Relaxed structures from a DFT study of the asymmetric 44.4° grain boundary (1 -11 5)/(-1 -1 1) (Σ21) in fcc Ir

They can include metastable forms and reference structures, such as a clean host or a free molecule. Learned potentials proposed many of the starting structures, and made any amorphous part.

A form of the boundary (Ir204), relaxed in r2SCAN:
204
Lattice="9.4182 0 -0.0066 2.3546 9.5158 -0.0094 0.8302 2.0761 33.0326" pbc="T T T"
Ir 4.688 9.491 -0.008
Ir 9.416 9.514 0
Ir 5.491 3.493 0.33
Ir 10.201 3.496 0.321
Ir 3.931 6.99 0.621
Ir 8.637 6.987 0.642
Ir 4.711 0.969 0.948
Ir 9.419 0.97 0.952
Ir 3.143 4.469 1.257
Ir 7.848 4.471 1.271
Ir 6.282 7.964 1.574
Ir 10.994 7.962 1.571
Ir 2.359 1.944 1.881
Ir 7.056 1.94 1.917
Ir 10.2 5.442 2.224
Ir 5.492 5.453 2.233
Ir 3.923 8.934 2.538
Ir 8.629 8.929 2.555
Ir 4.702 2.904 2.862
Ir 9.416 2.903 2.864
Ir 3.134 6.405 3.169
Ir 7.854 6.404 3.187
Ir 3.927 0.378 3.487
Ir 8.634 0.379 3.481
Ir 2.361 3.874 3.78
Ir 7.064 3.893 3.8
Ir 5.503 7.4 4.109
Ir 10.213 7.399 4.109
Ir 1.587 1.372 4.423
Ir 6.273 1.365 4.452
Ir 9.43 4.846 4.74
Ir 4.697 4.85 4.738
Ir 3.15 8.357 5.061
Ir 7.863 8.358 5.112
Ir 3.923 2.304 5.391
Ir 8.634 2.31 5.384
Ir 2.355 5.793 5.694
Ir 7.047 5.837 5.72
Ir 5.511 9.317 6.046
Ir 10.185 9.337 6.047
Ir 1.587 3.29 6.325
Ir 6.254 3.307 6.321
Ir 4.704 6.78 6.628
Ir 9.441 6.789 6.621
Ir 0.873 0.81 6.934
Ir 5.426 0.821 7.062
Ir 8.631 4.257 7.248
Ir 3.912 4.197 7.284
Ir 2.361 7.75 7.55
Ir 7.05 7.82 7.662
Ir 7.787 1.813 7.906
Ir 1.551 5.233 8.251
Ir 6.254 5.247 8.264
Ir 3.148 1.777 8.583
Ir 4.725 8.659 8.566
Ir 9.36 8.68 8.602
Ir 5.553 2.814 8.817
Ir 10.104 2.782 8.828
Ir 3.872 6.138 8.985
Ir 8.585 6.159 8.977
Ir 11.687 9.746 9.187
Ir 7.145 8.484 10.398
Ir 4.701 1.653 10.911
Ir 2.367 3.055 10.899
Ir 4.725 4.39 10.886
Ir 9.415 4.396 10.908
Ir 7.013 5.768 10.948
Ir 4.7 9.883 10.89
Ir 9.439 9.893 10.945
Ir 7.055 3.054 10.968
Ir 2.285 5.771 10.959
Ir 4.825 7.255 11.019
Ir 9.434 1.795 11.146
Ir 9.478 7.224 11.057
Ir 2.413 8.389 11.18
Ir 3.934 3.062 13.14
Ir 1.596 1.712 13.208
Ir 6.269 1.692 13.162
Ir 8.619 3.096 13.226
Ir 1.58 4.408 13.165
Ir 6.281 4.417 13.159
Ir 3.936 5.78 13.158
Ir 8.632 5.797 13.192
Ir 6.319 7.135 13.181
Ir 3.984 8.503 13.216
Ir 8.63 8.516 13.18
Ir 6.292 9.834 13.16
Ir 10.989 9.849 13.245
Ir 10.979 7.1 13.256
Ir 3.166 1.697 15.388
Ir 7.856 1.711 15.406
Ir 5.493 3.058 15.395
Ir 10.217 3.069 15.433
Ir 3.148 4.416 15.361
Ir 7.843 4.432 15.409
Ir 5.514 5.777 15.375
Ir 10.205 5.774 15.435
Ir 3.167 7.144 15.415
Ir 7.859 7.148 15.43
Ir 5.522 8.49 15.417
Ir 10.193 8.498 15.439
Ir 3.168 9.867 15.397
Ir 7.853 9.868 15.377
Ir 9.412 1.698 17.638
Ir 2.387 3.067 17.596
Ir 7.058 3.076 17.618
Ir 4.72 4.417 17.605
Ir 9.413 4.421 17.62
Ir 2.375 5.791 17.599
Ir 4.737 7.133 17.626
Ir 2.363 8.496 17.602
Ir 7.087 8.507 17.64
Ir 4.724 9.854 17.629
Ir 9.414 9.868 17.647
Ir 4.727 1.697 17.658
Ir 7.065 5.788 17.66
Ir 9.432 7.149 17.674
Ir 1.591 1.717 19.79
Ir 8.596 3.062 19.819
Ir 1.601 4.465 19.779
Ir 3.948 5.768 19.842
Ir 3.961 8.469 19.808
Ir 10.984 9.853 19.826
Ir 6.288 1.731 19.875
Ir 3.95 3.049 19.855
Ir 6.261 4.43 19.854
Ir 8.644 5.785 19.877
Ir 6.299 7.148 19.876
Ir 11 7.157 19.87
Ir 8.645 8.503 19.895
Ir 6.311 9.873 19.873
Ir 10.167 3.176 21.855
Ir 3.146 9.77 21.888
Ir 3.102 4.341 21.978
Ir 7.755 4.31 22.016
Ir 3.141 1.672 22.09
Ir 7.88 1.682 22.145
Ir 5.567 5.797 22.087
Ir 10.295 5.794 22.076
Ir 3.165 7.169 22.127
Ir 7.855 7.175 22.149
Ir 5.525 8.511 22.067
Ir 10.213 8.51 22.136
Ir 7.879 9.912 22.124
Ir 5.434 3.081 22.637
Ir 0.893 1.819 23.847
Ir 8.708 5.427 24.05
Ir 3.995 5.406 24.058
Ir 2.476 8.783 24.207
Ir 7.027 8.751 24.218
Ir 3.22 2.886 24.433
Ir 7.855 2.906 24.468
Ir 9.432 9.788 24.452
Ir 6.325 6.318 24.771
Ir 11.029 6.332 24.783
Ir 4.793 9.752 25.128
Ir 5.53 3.745 25.373
Ir 10.218 3.815 25.485
Ir 3.949 7.308 25.787
Ir 8.668 7.368 25.751
Ir 7.154 10.744 25.973
Ir 11.707 10.755 26.101
Ir 3.139 4.776 26.414
Ir 7.876 4.785 26.406
Ir 6.326 8.258 26.714
Ir 10.993 8.275 26.71
Ir 2.395 2.228 26.988
Ir 7.069 2.248 26.989
Ir 5.533 5.728 27.314
Ir 10.225 5.772 27.341
Ir 8.657 9.261 27.643
Ir 3.946 9.255 27.65
Ir 4.717 3.207 27.923
Ir 9.43 3.208 27.974
Ir 3.15 6.719 28.295
Ir 7.883 6.715 28.297
Ir 6.306 10.2 28.583
Ir 10.993 10.193 28.612
Ir 2.367 4.166 28.926
Ir 7.077 4.165 28.925
Ir 5.516 7.672 29.235
Ir 10.219 7.691 29.255
Ir 8.653 11.187 29.548
Ir 3.946 11.186 29.554
Ir 4.726 5.161 29.848
Ir 9.446 5.16 29.866
Ir 3.164 8.662 30.171
Ir 7.878 8.661 30.173
Ir 3.951 2.636 30.48
Ir 8.657 2.631 30.497
Ir 2.379 6.123 30.811
Ir 7.088 6.112 30.802
Ir 5.524 9.625 31.118
Ir 10.221 9.621 31.154
Ir 1.586 3.603 31.463
Ir 6.298 3.601 31.461
Ir 4.732 7.094 31.764
Ir 9.437 7.096 31.778
Ir 3.161 10.595 32.083
Ir 7.869 10.596 32.087
Ir 3.943 4.578 32.393
Ir 8.649 4.575 32.414
Ir 2.379 8.069 32.714
Ir 7.089 8.072 32.705
